Relaxed structures from a DFT study of the reaction Si-O + HF → Si-F + H-O of one molecule with one Si-O bond in amorphous SiO2 of low density

They can include metastable forms, forms that only their symmetry keeps from distorting, and reference structures, such as a clean host or a free molecule. Many lattices were held, and may come from another functional. Learned potentials proposed many of the starting structures, and made any amorphous part.

A cell of the film with the gas or its products, at a minimum along the reaction's path (1 F, 1 H, 72 O and 36 Si atoms), relaxed in r2SCAN+rVV10:
110
Lattice="12.0063 -0.0987 -0.417 -0.0958 12.1549 0.129 -0.4126 0.1279 12.502" pbc="T T T"
Si 10.956 10.155 -0.192
O 11.903 8.852 -0.105
O 8.063 11.948 -0.09
O 11.891 11.474 -0.001
O 10.268 1.33 0.077
O 1.961 4.407 0.146
Si 7.512 4.003 0.163
O 1.837 7.076 0.317
O 0.814 1.96 0.438
O 7.867 2.44 0.37
Si 0.62 3.57 0.525
O 8.841 4.894 0.506
O 7.275 9.476 0.604
Si 1.441 8.599 0.679
Si 7.077 7.881 0.84
O 9.802 10.13 0.936
Si 8.281 10.701 0.931
O 6.346 4.335 1.233
O 8.421 7.301 1.551
Si 9.025 5.825 1.834
O 5.785 7.615 1.783
O 0.147 4.032 1.985
O 10.576 5.957 2.232
O 1.666 8.736 2.275
O 8.033 11.424 2.323
Si 6.604 4.475 2.825
O 8.118 5.101 2.988
Si -0.071 5.241 3.023
O 1.181 6.26 3.062
Si 5.208 7.081 3.207
O 3.627 7.32 3.297
O 5.475 5.484 3.371
Si 2.045 7.602 3.38
O 6.55 3.012 3.495
Si 8.18 11.628 3.889
O 11.745 4.446 4.043
O 8.377 1.073 4.114
O 6.001 7.847 4.402
O 9.445 10.755 4.405
O 6.773 11.065 4.47
O 8.66 8.168 4.598
Si 7.265 2.153 4.666
O 11.271 8.864 4.816
O 1.691 8.123 4.869
Si 9.741 9.313 5.08
Si 7.306 7.541 5.299
O 6.154 1.245 5.42
Si 11.351 5.007 5.499
O 7.356 5.93 5.499
O 7.897 3.25 5.66
O 9.768 5.072 5.667
Si 6.142 11.785 5.77
Si 0.45 8.084 5.909
O 4.658 11.222 5.978
Si 8.268 4.745 6.12
O -0.044 6.571 6.114
O 9.6 9.441 6.684
O 7.236 8.241 6.775
O 7.199 11.422 6.944
O -0.052 4.108 7.002
Si 3.775 11.003 7.29
O 2.465 11.965 7.283
H 7.564 0.014 7.36
O 0.919 8.59 7.384
O 3.359 9.454 7.359
Si 8.615 8.552 7.595
O 8.112 4.803 7.733
O 10.946 1.851 7.841
O 1.518 2.193 7.787
O 9.354 7.135 7.883
Si 0.169 3.021 8.129
Si 1.917 0.723 8.323
F 7.057 1.542 8.251
Si 2.249 8.732 8.287
O 4.644 11.395 8.61
Si 8.847 5.848 8.722
O 9.85 11.643 8.656
Si 11.128 0.546 8.799
O 2.873 7.313 8.795
O 8.406 9.322 8.976
O 0.476 12.157 9.007
O 10.114 5.097 9.335
O 3.006 0.91 9.515
O 0.315 3.744 9.566
O 2.019 9.65 9.632
Si 8.886 10.722 9.584
Si 7.067 0.902 9.709
O 5.234 6.452 9.778
O 7.513 11.548 9.769
O 7.862 6.397 9.864
Si 4.21 12.164 9.976
Si 11.457 4.665 10.055
Si 3.776 7.038 10.123
O 5.565 0.919 10.3
O 11.143 1.036 10.339
O 8.117 1.787 10.546
Si 6.524 6.171 10.717
O 0.409 6.036 10.77
O 3.902 8.441 10.946
O 9.733 10.383 10.913
Si 2.916 9.728 11.011
O 3.045 5.972 11.09
O 3.806 11.074 11.094
O 6.546 4.617 11.226
O 11.097 3.981 11.484
Si 1.629 5.943 11.843
Si 11.278 0.98 11.944
O 6.473 7.22 11.946
Si 8.314 1.434 12.126
O 1.982 9.708 12.322

A cell of the film after the reaction (1 F, 1 H, 72 O and 36 Si atoms), relaxed in r2SCAN+rVV10:
110
Lattice="12.0063 -0.0987 -0.417 -0.0958 12.1549 0.129 -0.4126 0.1279 12.502" pbc="T T T"
Si 10.954 10.156 -0.189
O 11.927 8.87 -0.13
O 8.082 11.915 -0.071
O 11.881 11.48 0.005
O 10.262 1.335 0.104
O 1.974 4.421 0.132
Si 7.472 3.953 0.17
O 1.867 7.099 0.29
O 0.821 1.962 0.446
O 7.828 2.388 0.354
Si 0.642 3.574 0.53
O 8.808 4.842 0.498
Si 1.468 8.623 0.648
O 7.293 9.43 0.574
Si 7.077 7.842 0.83
Si 8.284 10.658 0.94
O 9.814 10.11 0.955
O 6.324 4.262 1.265
O 8.414 7.251 1.544
Si 9.012 5.772 1.823
O 5.788 7.593 1.783
O 0.196 4.029 1.999
O 10.564 5.909 2.209
O 1.705 8.763 2.242
O 7.975 11.325 2.349
Si 6.598 4.428 2.853
O 8.118 5.048 2.985
Si -0.061 5.246 3.019
O 1.157 6.305 3.041
Si 5.21 7.057 3.206
O 3.628 7.299 3.282
O 5.478 5.462 3.376
Si 2.055 7.626 3.353
O 6.547 2.986 3.572
Si 8.223 11.611 3.893
O 8.437 1.067 4.048
O 11.777 4.465 4.048
O 5.993 7.831 4.405
O 9.506 10.743 4.381
O 8.647 8.174 4.582
O 6.877 11.068 4.602
Si 7.363 2.136 4.691
O 1.713 8.17 4.838
O 11.267 8.808 4.81
Si 9.749 9.295 5.068
Si 7.308 7.523 5.29
O 6.333 1.226 5.544
Si 11.394 5.037 5.503
O 7.366 5.908 5.459
O 8.071 3.256 5.607
O 9.815 5.21 5.646
Si 0.491 8.091 5.897
O 4.605 11.356 5.923
Si 6.165 11.766 5.865
Si 8.334 4.768 6.081
O 0.087 6.557 6.14
O 9.593 9.431 6.671
O 7.254 8.181 6.785
O -0.093 4.1 7.011
O 7.001 11.185 7.116
Si 3.746 11.057 7.237
O 3.389 9.492 7.306
O 2.416 11.978 7.285
O 0.949 8.641 7.358
Si 8.624 8.539 7.598
O 8.15 4.813 7.691
O 1.506 2.206 7.799
O 10.936 1.856 7.862
O 9.383 7.145 7.937
H 6.582 11.116 7.983
Si 0.154 3.027 8.145
F 7.088 1.595 8.225
Si 2.288 8.767 8.248
Si 1.901 0.739 8.341
O 4.642 11.434 8.558
Si 8.854 5.834 8.724
O 9.863 11.637 8.674
Si 11.118 0.557 8.824
O 2.906 7.345 8.751
O 8.39 9.333 8.965
O 0.474 12.175 9.05
O 10.104 5.068 9.349
O 3.014 0.921 9.51
O 0.321 3.751 9.578
O 2.069 9.685 9.594
Si 8.88 10.728 9.584
Si 7.1 0.934 9.654
O 5.233 6.432 9.76
O 7.491 11.548 9.752
O 7.847 6.338 9.866
Si 4.234 12.191 9.95
Si 11.453 4.663 10.07
Si 3.782 7.043 10.091
O 5.591 0.946 10.251
O 11.123 1.054 10.361
O 8.156 1.758 10.544
Si 6.505 6.127 10.715
O 0.389 6.049 10.775
O 3.919 8.44 10.922
O 9.705 10.383 10.928
O 3.028 5.978 11.039
Si 2.953 9.743 10.982
O 3.862 11.078 11.058
O 6.494 4.58 11.239
O 11.104 3.984 11.503
Si 1.629 5.956 11.823
O 6.456 7.177 11.942
Si 11.271 0.99 11.963
Si 8.314 1.403 12.127
O 2.006 9.733 12.283

A cell of the film with the gas or its products, at a minimum along the reaction's path (1 F, 1 H, 72 O and 36 Si atoms), relaxed in r2SCAN+rVV10:
110
Lattice="12.0063 -0.0987 -0.417 -0.0958 12.1549 0.129 -0.4126 0.1279 12.502" pbc="T T T"
O 10.18 1.167 -0.249
O 7.914 2.504 -0.122
Si 7.577 4.062 -0.083
Si 10.798 10.107 0.05
O 11.819 11.372 0.064
O 1.653 7.038 0.206
O 11.695 8.77 0.211
O 7.869 12.032 0.242
O 8.909 4.923 0.31
O 0.743 1.858 0.454
Si 0.549 3.463 0.47
O 7.222 9.513 0.645
Si 7.109 7.904 0.721
Si 1.273 8.53 0.681
H 2.535 11.113 0.774
O 6.453 4.303 1.06
O 9.677 10.301 1.2
Si 8.104 10.749 1.213
O 8.499 7.325 1.342
F 2.798 11.758 1.401
Si 9.103 5.851 1.637
O 5.856 7.513 1.674
O 0.17 3.97 1.938
O 10.653 5.967 2.049
O 1.778 8.673 2.205
Si 6.72 4.455 2.647
O 7.684 11.098 2.748
O 8.207 5.138 2.804
Si -0.037 5.222 2.921
O 1.238 6.209 2.975
Si 5.284 7.011 3.109
O 3.7 7.212 3.2
O 6.728 2.989 3.317
O 5.581 5.42 3.253
Si 2.132 7.528 3.303
O 11.737 4.455 3.945
O 8.547 1.066 3.962
Si 8.317 11.589 4.165
O 6.022 7.839 4.309
O 8.647 8.224 4.445
O 9.677 10.712 4.364
Si 7.526 2.229 4.497
O 11.294 8.564 4.631
O 1.792 8.051 4.793
Si 9.852 9.21 4.964
Si 7.346 7.556 5.192
O 8.331 3.361 5.301
O 7.383 5.939 5.343
Si 11.393 4.998 5.415
O 6.448 1.526 5.479
O 9.861 5.454 5.493
O 7.428 11.316 5.519
Si 0.536 7.954 5.81
Si 8.43 4.845 5.897
O 0.279 6.396 6.152
Si 6.501 0.106 6.252
O 4.969 11.526 6.264
O 11.618 3.789 6.433
O 9.765 9.286 6.583
O 7.389 8.176 6.709
O 3.215 9.622 7.071
O 0.854 8.65 7.24
O 2.558 12.19 7.178
Si 3.779 11.117 7.253
O 8.207 4.711 7.499
Si 8.804 8.392 7.517
O 6.912 0.427 7.804
O 9.492 6.951 7.818
O 10.782 1.67 7.853
O 1.347 2.239 7.882
Si -0.1 2.942 8.093
Si 2.201 8.864 8.096
Si 1.844 0.75 8.259
Si 8.703 5.774 8.61
O 2.859 7.463 8.587
O 4.397 11.125 8.749
O 0.42 12.026 8.744
Si 11.115 0.363 8.773
O 8.658 9.084 8.941
O 9.803 11.465 8.87
Si 6.951 0.332 9.434
O -0.089 3.819 9.439
O 7.535 6.514 9.423
O 2.886 0.869 9.511
O 1.938 9.721 9.48
O 9.637 4.984 9.634
Si 8.875 10.444 9.736
O 5.002 6.484 9.774
O 7.368 10.997 9.933
Si 3.541 7.073 10.007
Si 4.037 12.062 10.02
Si 11.105 4.592 10.101
O 5.523 0.684 10.151
O 8.02 1.274 10.232
O 11.43 0.849 10.279
Si 6.401 6.301 10.539
O 0.005 6.005 10.795
O 2.66 5.974 10.782
Si 2.68 9.72 10.947
O 6.551 4.767 11.047
O 3.614 8.4 10.955
O 9.596 10.166 11.142
O 3.558 11.058 11.194
O 10.945 3.788 11.493
Si 1.35 5.914 11.701
O 6.503 7.37 11.753
Si 11.278 0.851 11.882
Si 8.206 1.292 11.865
O 1.637 9.704 12.194
O 1.403 4.486 12.475

A cell of the film with the gas or its products, at a minimum along the reaction's path (1 F, 1 H, 72 O and 36 Si atoms), relaxed in r2SCAN+rVV10:
110
Lattice="12.0063 -0.0987 -0.417 -0.0958 12.1549 0.129 -0.4126 0.1279 12.502" pbc="T T T"
O 10.152 1.218 -0.248
O 7.871 2.521 -0.096
Si 7.538 4.08 -0.061
O 1.837 4.359 0.001
Si 10.763 10.132 0.08
O 11.777 11.405 0.094
O 11.66 8.796 0.245
O 7.849 12.052 0.249
O 8.875 4.937 0.328
O 1.591 7.027 0.262
H 4.563 11.194 0.353
O 0.724 1.873 0.464
Si 0.549 3.484 0.481
O 7.216 9.522 0.643
Si 7.093 7.919 0.743
Si 1.238 8.546 0.694
O 6.415 4.326 1.081
O 9.641 10.331 1.226
Si 8.062 10.772 1.23
F 4.903 11.283 1.228
O 8.476 7.334 1.377
Si 9.076 5.857 1.66
O 5.833 7.535 1.69
O 0.162 3.99 1.948
O 10.627 5.967 2.07
O 1.758 8.7 2.214
Si 6.684 4.476 2.668
O 8.18 5.139 2.824
O 7.652 11.118 2.766
Si -0.055 5.236 2.938
O 1.212 6.234 3.002
Si 5.259 7.042 3.127
O 3.675 7.238 3.219
O 6.676 3.009 3.339
O 5.555 5.449 3.276
Si 2.106 7.557 3.315
O 8.506 1.094 3.978
O 11.726 4.459 3.959
Si 8.285 11.616 4.177
O 5.997 7.869 4.327
O 9.652 10.748 4.379
Si 7.477 2.249 4.516
O 8.624 8.257 4.473
O 11.267 8.603 4.666
O 1.762 8.084 4.804
Si 9.823 9.25 4.989
Si 7.319 7.588 5.213
O 8.276 3.382 5.325
Si 11.369 5.014 5.422
O 7.359 5.972 5.362
O 6.403 1.537 5.497
O 9.834 5.46 5.489
O 7.405 11.337 5.537
Si 0.511 7.977 5.825
Si 8.401 4.869 5.91
O 0.247 6.417 6.154
Si 6.472 0.118 6.269
O 4.948 11.521 6.287
O 11.592 3.817 6.457
O 9.725 9.341 6.607
O 7.355 8.209 6.73
O 3.237 9.573 7.094
O 2.515 12.124 7.179
O 0.846 8.657 7.261
Si 3.763 11.083 7.267
O 8.195 4.745 7.515
Si 8.77 8.432 7.534
O 6.877 0.443 7.823
O 1.316 2.202 7.816
O 9.476 6.995 7.811
O 10.755 1.684 7.862
Si -0.109 2.935 8.085
Si 2.193 8.852 8.118
Si 1.798 0.719 8.235
Si 8.727 5.801 8.615
O 2.814 7.45 8.65
O 0.369 12.02 8.749
Si 11.075 0.376 8.786
O 4.37 11.117 8.771
O 9.753 11.491 8.893
O 8.617 9.107 8.965
Si 6.917 0.356 9.452
O 2.841 0.867 9.488
O -0.033 3.781 9.45
O 7.579 6.514 9.478
O 1.943 9.758 9.474
O 9.717 5.012 9.583
O 5.027 6.541 9.763
Si 8.836 10.465 9.766
Si 3.566 7.11 10.05
O 7.329 11.022 9.964
Si 4 12.084 10.011
Si 11.168 4.601 10.08
O 5.479 0.707 10.159
O 7.977 1.306 10.248
O 11.404 0.86 10.29
Si 6.408 6.318 10.557
O 0.096 5.997 10.756
O 2.743 6.023 10.902
O 3.646 8.469 10.952
Si 2.646 9.739 10.957
O 6.514 4.78 11.064
O 9.566 10.189 11.165
O 3.519 11.104 11.227
O 10.967 3.83 11.487
Si 1.384 5.926 11.745
O 6.496 7.376 11.779
Si 11.244 0.874 11.893
Si 8.173 1.319 11.881
O 1.576 9.662 12.15

A cell of the film after the reaction (1 F, 1 H, 72 O and 36 Si atoms), relaxed in r2SCAN+rVV10:
110
Lattice="12.0063 -0.0987 -0.417 -0.0958 12.1549 0.129 -0.4126 0.1279 12.502" pbc="T T T"
O 10.215 1.169 -0.283
O 7.993 2.575 -0.125
Si 7.613 4.121 -0.07
O 1.751 4.47 -0.008
Si 10.859 10.172 0.098
O 11.885 11.432 0.097
O 7.988 -0.053 0.201
O 1.662 7.14 0.205
O 2.432 9.681 0.229
O 8.937 5.006 0.298
O 11.784 8.871 0.343
O 0.797 1.898 0.445
Si 0.538 3.498 0.48
O 7.262 9.574 0.726
Si 7.163 7.961 0.77
H 3.122 10.022 0.816
Si 1.33 8.568 0.857
O 6.521 4.309 1.112
O 9.732 10.379 1.243
Si 8.158 10.809 1.281
O 8.563 7.387 1.373
Si 9.169 5.907 1.635
O 5.919 7.537 1.725
O 0.14 3.922 1.973
O 10.734 6.012 2.007
O 1.761 8.581 2.402
Si 6.833 4.461 2.687
O 8.308 5.175 2.816
O 7.751 11.135 2.825
Si -0.028 5.194 2.94
O 1.328 6.068 3.002
Si 5.358 6.996 3.152
O 3.767 7.137 3.216
O 6.876 2.991 3.349
O 5.687 5.414 3.3
Si 2.196 7.381 3.393
O 8.681 1.068 4.043
O 11.657 4.495 3.972
Si 8.404 11.594 4.247
O 6.052 7.856 4.355
O 9.742 10.68 4.436
Si 7.67 2.252 4.549
O 8.677 8.217 4.465
O 11.342 8.489 4.598
O 1.874 7.865 4.886
Si 9.916 9.156 4.988
Si 7.38 7.567 5.234
O 8.467 3.409 5.323
O 7.38 5.948 5.378
Si 11.352 5.019 5.459
O 6.592 1.593 5.555
O 9.852 5.566 5.572
O 7.495 11.346 5.59
Si 0.566 7.896 5.833
Si 8.447 4.883 5.951
O 4.999 11.674 6.201
Si 6.561 0.158 6.298
O 0.286 6.362 6.254
O 11.515 3.766 6.427
O 9.869 9.186 6.611
O 7.452 8.185 6.747
O 3.305 9.706 6.833
O 2.648 0.115 6.965
O 0.914 8.708 7.172
Si 3.797 11.21 7.158
O 8.166 4.715 7.539
Si 8.865 8.368 7.571
O 6.917 0.412 7.871
O 10.747 1.7 7.913
O 1.298 2.313 7.893
O 9.483 6.913 7.938
Si 2.326 8.96 7.908
Si -0.161 2.988 8.127
Si 1.844 0.817 8.193
O 2.946 7.557 8.46
Si 8.609 5.768 8.683
O 4.421 11.2 8.656
O 0.43 12.078 8.69
Si 11.145 0.38 8.783
O 9.837 11.48 8.922
O 8.727 9.099 8.973
O 2.157 9.955 9.155
O 2.923 0.966 9.404
O -0.193 3.933 9.434
O 7.403 6.541 9.412
Si 6.923 0.283 9.5
O 9.478 4.955 9.754
Si 8.927 10.448 9.789
O 4.883 6.588 9.95
Si 3.396 7.166 9.971
O 7.411 10.973 10
Si 3.968 12.05 9.961
O 5.486 0.565 10.234
Si 10.987 4.625 10.154
O 11.52 0.861 10.279
O 7.969 1.271 10.273
O 2.435 6.044 10.625
Si 6.328 6.376 10.6
Si 2.336 9.806 10.808
O -0.189 6.075 10.908
O 3.267 8.469 10.927
F 0.721 9.51 10.942
O 6.508 4.842 11.106
O 3.284 11.123 11.103
O 9.654 10.175 11.197
O 10.911 3.76 11.517
Si 1.234 6.014 11.687
O 6.54 7.455 11.795
Si 11.327 0.889 11.873
Si 8.227 1.326 11.886

A cell of the film after the gas was taken out (72 O and 36 Si atoms), relaxed in r2SCAN+rVV10:
108
Lattice="12.0063 -0.0987 -0.417 -0.0958 12.1549 0.129 -0.4126 0.1279 12.502" pbc="T T T"
O 10.172 1.186 -0.244
O 7.897 2.506 -0.115
Si 7.563 4.065 -0.077
Si 10.789 10.106 0.066
O 11.801 11.379 0.078
O 11.674 8.766 0.244
O 8.898 4.925 0.311
O 1.599 6.994 0.254
O 7.864 12.037 0.254
O 0.745 1.848 0.46
Si 0.568 3.458 0.461
Si 7.112 7.906 0.73
Si 1.255 8.519 0.67
O 7.216 9.517 0.659
O 6.443 4.302 1.071
O 9.669 10.307 1.217
Si 8.098 10.754 1.225
O 8.502 7.328 1.355
Si 9.101 5.85 1.639
O 5.859 7.509 1.68
O 0.186 3.976 1.925
O 10.653 5.96 2.041
O 1.793 8.678 2.186
Si 6.718 4.456 2.656
O 8.207 5.135 2.807
O 7.671 11.106 2.758
Si -0.035 5.221 2.914
O 1.235 6.213 2.987
Si 5.283 7.012 3.116
O 3.7 7.211 3.2
O 6.723 2.988 3.326
O 5.581 5.42 3.266
Si 2.131 7.535 3.291
O 11.728 4.442 3.932
O 8.545 1.071 3.971
Si 8.314 11.595 4.173
O 6.018 7.844 4.315
O 9.675 10.718 4.365
Si 7.524 2.233 4.508
O 8.642 8.232 4.452
O 11.289 8.568 4.637
O 1.788 8.07 4.776
Si 9.848 9.217 4.97
Si 7.342 7.562 5.199
O 8.329 3.368 5.307
O 7.38 5.946 5.347
Si 11.389 4.998 5.399
O 6.447 1.528 5.49
O 9.86 5.464 5.481
O 7.428 11.32 5.528
Si 0.539 7.954 5.799
Si 8.432 4.854 5.897
O 0.285 6.391 6.125
Si 6.498 0.106 6.261
O 4.968 11.525 6.265
O 11.599 3.792 6.426
O 9.756 9.303 6.588
O 7.385 8.181 6.716
O 3.25 9.584 7.067
O 0.869 8.638 7.23
O 2.538 12.138 7.161
Si 3.782 11.091 7.252
O 8.218 4.722 7.501
Si 8.8 8.403 7.522
O 6.905 0.425 7.815
O 10.773 1.663 7.848
O 1.332 2.206 7.807
O 9.5 6.966 7.813
Si -0.101 2.924 8.065
Si 2.215 8.848 8.09
Si 1.832 0.729 8.228
Si 8.732 5.778 8.61
O 2.849 7.446 8.609
O 0.408 12.021 8.75
Si 11.105 0.361 8.776
O 4.394 11.124 8.75
O 8.648 9.087 8.949
O 9.791 11.466 8.883
Si 6.937 0.33 9.445
O -0.046 3.783 9.423
O 1.95 9.736 9.446
O 2.884 0.888 9.466
O 7.574 6.503 9.45
O 9.695 4.986 9.602
O 5.03 6.519 9.764
Si 8.865 10.444 9.751
O 7.358 10.997 9.949
Si 3.569 7.104 10.025
Si 4.017 12.07 10.01
Si 11.158 4.58 10.073
O 5.506 0.684 10.156
O 8.006 1.275 10.242
O 11.416 0.852 10.283
Si 6.417 6.308 10.545
O 0.076 5.981 10.755
O 2.725 6.016 10.857
O 3.649 8.456 10.931
Si 2.657 9.738 10.934
O 6.533 4.771 11.055
O 9.585 10.165 11.157
O 3.505 11.096 11.193
O 10.978 3.789 11.472
Si 1.382 5.906 11.719
O 6.518 7.373 11.762
Si 11.264 0.851 11.885
Si 8.196 1.298 11.872
O 1.568 9.629 12.113
O 1.437 4.461 12.467

A cell of the film with the gas or its products, at a minimum along the reaction's path (1 F, 1 H, 72 O and 36 Si atoms), relaxed in r2SCAN+rVV10:
110
Lattice="12.4494 0.5335 -0.5064 0.535 12.3085 0.1234 -0.499 0.114 12.1183" pbc="T T T"
O 5.021 5.58 -0.128
O 7.375 6.533 -0.113
O 11.61 1.953 0.003
Si 7.776 3.322 0.075
Si 4.26 9.189 0.084
Si 11.568 10.531 0.056
Si 10.765 3.254 0.454
O 9.198 2.842 0.702
O 11.195 6.405 0.666
Si 6.341 5.683 0.819
O 2.899 9.7 0.79
O 10.345 10.092 1.022
O 6.95 4.218 1.143
O 1.214 7.681 1.247
Si 2.042 6.286 1.28
O 5.158 8.589 1.292
O 0.422 10.148 1.517
O 11.462 4.01 1.721
Si 1.681 9.168 1.7
Si 11.989 5.555 1.817
O 1.136 5.14 1.97
O 3.412 6.621 2.088
O 6.007 6.37 2.247
Si 4.797 7.427 2.378
Si 10.309 9.88 2.622
F 8.885 6.786 2.716
H 8.589 7.677 2.784
O 11.299 8.698 3.081
O 8.756 9.529 3.061
O 2.136 9.11 3.24
O 11.754 6.137 3.3
O 10.751 11.236 3.408
O 4.617 8.146 3.805
O 6.649 10.911 4.041
Si 11.696 7.525 4.124
O 3.972 10.69 4.096
Si 3.412 9.165 4.221
Si 7.96 10.033 4.401
O 9.519 0.946 4.836
Si 5.274 11.256 4.852
Si 10.384 11.678 4.924
O 4.712 0.541 5.036
O 0.694 7.276 5.293
O 10.585 7.507 5.303
O 7.494 8.767 5.269
O 9.012 10.885 5.305
O 7.031 1.673 5.575
O 2.92 8.697 5.67
O 9.039 3.344 5.776
Si 8.619 1.786 5.873
O 11.565 11.306 5.952
Si 5.609 1.241 6.205
O 5.231 10.469 6.275
Si 1.712 7.906 6.387
O 4.828 2.507 6.826
O 7.547 5.292 6.823
Si 10.206 7.072 6.812
O 10.113 5.459 6.918
Si 7.44 8.486 6.864
Si 8.887 4.425 6.965
O 6.202 7.467 7.123
Si 12.478 10.822 7.181
O 2.338 6.696 7.268
O 8.851 7.814 7.281
O 0.95 9.037 7.253
O 8.918 1.236 7.381
O 6.412 12.424 7.483
O 5.193 5.008 7.694
Si 5.971 10.868 7.66
Si 6.439 6 7.759
O 11.367 7.48 7.834
O 7.219 9.835 7.755
O 2.917 4.054 7.909
Si 4.476 3.593 7.976
O 0.935 11.518 8.285
O 8.781 3.631 8.376
Si 2.396 5.522 8.391
O 11.582 10.297 8.443
Si 8.664 2.056 8.766
O 0.894 5.314 8.942
O 4.974 10.744 8.914
O 7.197 1.662 9.311
O 6.844 6.284 9.296
O 4.916 2.966 9.413
Si -0.108 6.43 9.512
O 3.346 5.99 9.621
O 9.8 1.758 9.843
Si 12.368 9.72 9.753
Si 1.363 11.696 9.858
O 0.657 7.779 9.981
O 2.926 12.098 9.976
Si 5.827 1.836 10.164
Si 4.451 11.569 10.209
O 4.933 0.496 10.318
O 11.608 6.369 10.281
O -0.133 0.44 10.514
O 9.068 6.605 10.626
O 1.108 10.251 10.569
Si 7.577 5.999 10.689
Si 10.914 1.13 10.814
O 7.567 4.387 10.905
O 11.331 9.567 10.989
Si 3.347 6.441 11.159
O 3.504 8.06 11.193
O 10.323 4.398 11.327
Si 10.419 6.009 11.265
O 10.813 12.046 11.443
O 4.466 10.546 11.464
O 6.312 2.248 11.662
O 1.966 5.98 11.892

A cell of the film with the gas or its products, at a minimum along the reaction's path (1 F, 1 H, 72 O and 36 Si atoms), relaxed in r2SCAN+rVV10:
110
Lattice="12.4494 0.5335 -0.5064 0.535 12.3085 0.1234 -0.499 0.114 12.1183" pbc="T T T"
O 5.037 5.615 -0.135
O 7.418 6.532 -0.13
O 11.626 1.935 -0.004
Si 7.804 3.319 0.067
Si 4.272 9.192 0.079
Si 11.591 10.522 0.056
Si 10.792 3.239 0.457
O 9.22 2.845 0.707
O 11.185 6.383 0.695
Si 6.367 5.689 0.781
O 2.932 9.714 0.812
O 10.367 10.09 1.015
O 6.968 4.228 1.126
Si 2.07 6.275 1.297
O 1.263 7.679 1.253
O 5.181 8.557 1.264
O 0.446 10.144 1.516
O 11.497 3.987 1.725
Si 1.707 9.172 1.709
Si 12 5.539 1.839
O 1.147 5.148 1.994
O 3.461 6.58 2.095
O 6.077 6.38 2.242
Si 4.824 7.423 2.371
Si 10.296 9.869 2.616
O 8.743 9.602 3.033
O 11.271 8.662 3.061
H 7.602 6.345 3.23
O 2.16 9.099 3.248
O 11.737 6.118 3.318
O 10.797 11.204 3.417
F 8.489 6.263 3.541
O 4.649 8.145 3.793
Si 11.705 7.524 4.123
O 3.986 10.685 4.101
O 6.657 10.938 4.06
Si 3.438 9.158 4.226
Si 7.969 10.04 4.386
O 9.527 0.927 4.823
Si 5.28 11.263 4.864
Si 10.4 11.657 4.921
O 4.699 0.548 5.054
O 0.727 7.273 5.246
O 10.643 7.535 5.34
O 7.481 8.78 5.256
O 9.029 10.868 5.313
O 7.037 1.657 5.568
O 2.954 8.672 5.672
O 9.044 3.325 5.755
Si 8.628 1.767 5.859
O 11.578 11.31 5.964
Si 5.618 1.239 6.212
O 5.227 10.472 6.285
Si 1.726 7.89 6.366
O 4.853 2.513 6.837
O 7.542 5.266 6.807
Si 10.209 7.066 6.819
Si 7.442 8.485 6.844
Si 8.893 4.414 6.936
O 10.113 5.452 6.882
O 6.208 7.458 7.108
O 0.953 9.015 7.229
Si 12.498 10.807 7.177
O 2.333 6.673 7.254
O 8.846 7.803 7.263
O 8.928 1.226 7.371
O 6.422 12.421 7.49
O 5.195 5.016 7.711
Si 6.453 5.996 7.747
Si 5.982 10.864 7.662
O 7.225 9.825 7.751
O 2.927 4.045 7.918
O 11.329 7.452 7.897
Si 4.489 3.594 7.986
O 0.972 11.492 8.281
O 8.805 3.626 8.356
Si 2.395 5.512 8.387
O 11.611 10.286 8.446
Si 8.682 2.054 8.752
O 0.894 5.302 8.94
O 4.993 10.738 8.923
O 7.214 1.669 9.305
O 6.881 6.282 9.281
O 4.93 2.969 9.424
Si -0.098 6.416 9.535
O 3.341 5.993 9.619
O 9.815 1.751 9.834
Si 12.398 9.709 9.755
Si 1.387 11.683 9.855
O 0.684 7.768 9.974
O 2.947 12.096 9.982
Si 5.847 1.836 10.163
Si 4.472 11.569 10.212
O 4.954 0.496 10.321
O 11.669 6.366 10.34
O -0.117 0.429 10.499
O 9.112 6.593 10.613
O 1.138 10.24 10.574
Si 7.619 5.993 10.667
Si 10.93 1.117 10.8
O 7.595 4.383 10.896
O 11.366 9.552 10.995
Si 3.344 6.454 11.151
O 3.487 8.073 11.184
O 10.352 4.386 11.332
Si 10.45 5.997 11.282
O 10.838 12.03 11.427
O 4.489 10.546 11.468
O 6.336 2.248 11.661
O 1.987 5.965 11.907
